Relaxed structures: C2/m NbSb2(10-1) on Fddd TiGe2(111)

4 cells of NbSb2(10-1) on 6 of TiGe2(111), with [1-21] along [01-1]; the film is strained by +3.3% and +1.9% in the plane and −1.4% along its normal. The learned potential PET-MAD placed the film on the substrate, for up to three pairs of terminations. DFT then relaxed up to 6 Å on each side of the interface, with the rest of the substrate held and the rest of the film rigid, and the same atoms of each slab alone.

The interface (72 Ge, 24 Nb, 48 Sb and 36 Ti atoms), relaxed in r2SCAN+rVV10:
180
Lattice="-7.4165 9.7539 0 -7.5023 -9.7539 0 0 0 35.84" pbc="T T F"
Ge -6.205 -7.12 6.504
Ge -9.914 -2.243 6.504
Ge -4.941 -2.243 6.504
Ge -8.649 2.634 6.504
Ge -3.676 2.634 6.504
Ge -7.384 7.51 6.504
Ge -8.479 -4.405 7.145
Ge -3.506 -4.405 7.145
Ge -12.187 0.472 7.145
Ge -7.214 0.472 7.145
Ge -2.241 0.472 7.145
Ge -5.949 5.349 7.145
Ti -8.631 -6.928 7.569
Ti -12.339 -2.051 7.569
Ti -7.366 -2.051 7.569
Ti -2.393 -2.051 7.569
Ti -11.074 2.826 7.569
Ti -6.101 2.826 7.569
Ti -11.082 -4.925 8.456
Ti -6.109 -4.925 8.456
Ti -14.79 -0.048 8.456
Ti -9.817 -0.048 8.456
Ti -4.844 -0.048 8.456
Ti -8.553 4.829 8.456
Ge -6.117 -7.547 8.953
Ge -9.825 -2.67 8.953
Ge -4.852 -2.67 8.953
Ge -8.561 2.206 8.953
Ge -3.588 2.206 8.953
Ge -7.296 7.083 8.953
Ge -8.634 -5.547 9.757
Ge -12.342 -0.67 9.757
Ge -7.369 -0.67 9.757
Ge -2.396 -0.67 9.757
Ge -11.077 4.207 9.757
Ge -6.104 4.207 9.757
Ge -8.61 -8.164 10.106
Ge -12.318 -3.287 10.106
Ge -7.345 -3.287 10.106
Ge -11.053 1.59 10.106
Ge -6.08 1.59 10.106
Ge -9.789 6.467 10.106
Ge -6.151 -6.192 11.12
Ge -9.859 -1.316 11.12
Ge -4.886 -1.316 11.12
Ge -8.595 3.561 11.12
Ge -3.622 3.561 11.12
Ge -7.33 8.438 11.12
Ti -9.869 -3.931 11.403
Ti -4.896 -3.931 11.403
Ti -13.578 0.946 11.403
Ti -8.604 0.946 11.403
Ti -3.632 0.946 11.403
Ti -7.34 5.823 11.403
Ti -8.676 -6.877 12.387
Ti -12.358 -2.001 12.37
Ti -7.377 -1.993 12.384
Ti -2.436 -1.967 12.412
Ti -11.106 2.904 12.36
Ti -6.144 2.905 12.399
Ge -7.447 -4.567 12.715
Ge -11.139 0.346 12.72
Ge -1.242 0.329 12.733
Ge -4.942 5.186 12.723
Ge -6.13 0.346 12.806
Ge -9.867 5.205 12.818
Ge -9.914 -2.675 13.627
Ge -6.214 -7.518 13.655
Ge -4.922 -2.662 13.664
Ge -3.779 2.183 13.737
Ge -8.678 2.279 13.672
Ge -7.488 7.017 13.675
Ge -13.694 -0.384 13.877
Ge -8.646 -0.307 13.919
Ge -9.915 -5.372 14.038
Ge -4.906 -5.317 14.038
Ge -3.682 -0.383 14.171
Ge -7.331 4.417 14.187
Ge -7.427 -3.313 15.043
Ge -8.624 -8.198 15.135
Ge -12.27 -3.395 15.052
Ti -11.263 -0.96 15.094
Ge -11.197 1.661 15.06
Ti -6.233 -0.989 15.162
Ti -1.198 -0.994 15.171
Ti -7.475 -5.872 15.306
Ti -4.901 3.849 15.416
Ti -9.913 3.884 15.37
Ge -9.879 6.468 15.419
Ge -6.175 1.577 15.496
Ti -9.891 -3.999 16.145
Ti -5.064 -3.914 16.135
Ge -13.596 -1.698 16.203
Ge -8.976 -1.619 16.196
Ti -13.529 0.902 16.153
Ti -8.849 1.014 16.223
Ti -7.43 5.833 16.354
Ti -3.678 0.944 16.582
Ge -9.755 -6.584 16.715
Ge -5.28 -6.523 16.734
Ge -3.94 -1.588 16.771
Ge -7.652 3.309 16.829
Ge -6.959 -0.75 17.528
Ge -0.553 -0.608 17.547
Ge -11.227 -0.377 17.554
Ge -7.553 -5.313 17.86
Ge -10.782 4.183 17.925
Ge -4.225 4.232 17.893
Sb -5.561 -3.219 18.731
Sb -9.312 -3.055 18.734
Sb -9.229 6.629 18.662
Sb -5.698 6.779 18.73
Sb -13.227 0.821 19.102
Sb -9.181 0.8 19.064
Sb -5.399 0.842 19.128
Sb -2.072 0.885 19.243
Nb -3.719 -1.308 19.873
Nb -7.358 -1.272 19.994
Nb -11.235 -1.238 19.984
Nb -7.544 8.558 20.053
Nb -11.287 -4.39 20.409
Nb -3.678 -4.465 20.469
Nb -7.474 -4.41 20.473
Nb -7.459 5.404 20.5
Sb -5.592 -6.598 20.888
Sb -9.394 -6.538 20.925
Sb -9.251 3.125 20.885
Sb -5.635 3.162 20.9
Sb -5.549 -2.552 21.832
Sb -9.341 -2.542 21.821
Sb -9.34 7.205 21.834
Sb -5.598 7.208 21.838
Sb -3.737 0.219 22.449
Sb -11.194 0.266 22.44
Sb -7.524 -9.455 22.471
Sb -7.448 0.248 22.451
Sb -7.484 -5.47 23.14
Sb -11.167 4.263 23.145
Sb -3.748 4.299 23.116
Sb -7.458 4.296 23.151
Nb -13.046 2.137 23.677
Nb -9.308 2.127 23.672
Nb -5.598 2.143 23.669
Nb -1.879 2.152 23.676
Nb -13.065 -1.023 24.364
Nb -9.336 -1.023 24.364
Nb -5.606 -1.023 24.364
Nb -1.876 -1.023 24.364
Sb -11.206 -3.157 24.905
Sb -7.476 -3.157 24.905
Sb -3.746 -3.157 24.905
Sb -7.433 6.597 24.905
Sb -7.505 -8.941 25.618
Sb -11.191 0.813 25.618
Sb -7.462 0.813 25.618
Sb -3.732 0.813 25.618
Sb -9.355 -6.093 26.222
Sb -5.626 -6.093 26.222
Sb -9.312 3.661 26.222
Sb -5.583 3.661 26.222
Sb -13.076 -2.042 27.221
Sb -9.346 -2.042 27.221
Sb -5.617 -2.042 27.221
Sb -1.887 -2.042 27.221
Nb -11.214 -4.308 27.508
Nb -7.484 -4.308 27.508
Nb -3.754 -4.308 27.508
Nb -7.441 5.446 27.508
Nb -7.492 -7.414 28.027
Nb -11.178 2.339 28.027
Nb -7.449 2.339 28.027
Nb -3.719 2.339 28.027
Sb -13.053 0.394 28.87
Sb -9.323 0.394 28.87
Sb -5.593 0.394 28.87
Sb -1.863 0.394 28.87
Sb -9.355 -5.547 29.39
Sb -5.625 -5.547 29.39
Sb -9.312 4.207 29.39
Sb -5.582 4.207 29.39

The strained slab of C2/m NbSb2(10-1) alone (24 Nb and 48 Sb atoms), relaxed in r2SCAN+rVV10:
72
Lattice="-7.4165 9.7539 0 -7.5023 -9.7539 0 0 0 24" pbc="T T F"
Sb -9.356 -3.156 6.647
Sb -5.626 -3.156 6.647
Sb -9.313 6.597 6.647
Sb -5.583 6.597 6.647
Sb -13.076 0.704 7.178
Sb -9.347 0.704 7.178
Sb -5.617 0.704 7.178
Sb -1.887 0.704 7.178
Nb -11.215 -1.269 7.908
Nb -7.486 -1.269 7.908
Nb -3.756 -1.269 7.908
Nb -7.443 8.485 7.908
Nb -11.225 -4.397 8.47
Nb -7.496 -4.397 8.47
Nb -3.766 -4.397 8.47
Nb -7.453 5.357 8.47
Sb -9.368 -6.643 8.823
Sb -5.638 -6.643 8.823
Sb -9.325 3.111 8.823
Sb -5.595 3.111 8.823
Sb -9.353 -2.536 9.775
Sb -5.624 -2.536 9.775
Sb -9.31 7.218 9.775
Sb -5.581 7.218 9.775
Sb -7.518 -9.544 10.404
Sb -11.205 0.209 10.404
Sb -7.475 0.209 10.404
Sb -3.746 0.209 10.404
Sb -7.503 -5.463 11.119
Sb -11.19 4.291 11.119
Sb -7.46 4.291 11.119
Sb -3.73 4.291 11.119
Nb -13.061 2.146 11.622
Nb -9.331 2.146 11.622
Nb -5.601 2.146 11.622
Nb -1.872 2.146 11.622
Nb -13.074 -1.023 12.323
Nb -9.345 -1.023 12.323
Nb -5.615 -1.023 12.323
Nb -1.885 -1.023 12.323
Sb -11.215 -3.157 12.864
Sb -7.485 -3.157 12.864
Sb -3.755 -3.157 12.864
Sb -7.442 6.597 12.864
Sb -7.514 -8.941 13.577
Sb -11.2 0.813 13.577
Sb -7.471 0.813 13.577
Sb -3.741 0.813 13.577
Sb -9.364 -6.093 14.181
Sb -5.635 -6.093 14.181
Sb -9.321 3.661 14.181
Sb -5.592 3.661 14.181
Sb -13.085 -2.042 15.181
Sb -9.355 -2.042 15.181
Sb -5.626 -2.042 15.181
Sb -1.896 -2.042 15.181
Nb -11.223 -4.308 15.467
Nb -7.493 -4.308 15.467
Nb -3.763 -4.308 15.467
Nb -7.45 5.446 15.467
Nb -7.501 -7.414 15.987
Nb -11.187 2.339 15.987
Nb -7.458 2.339 15.987
Nb -3.728 2.339 15.987
Sb -13.062 0.394 16.829
Sb -9.332 0.394 16.829
Sb -5.602 0.394 16.829
Sb -1.873 0.394 16.829
Sb -9.364 -5.547 17.35
Sb -5.634 -5.547 17.35
Sb -9.321 4.207 17.35
Sb -5.591 4.207 17.35
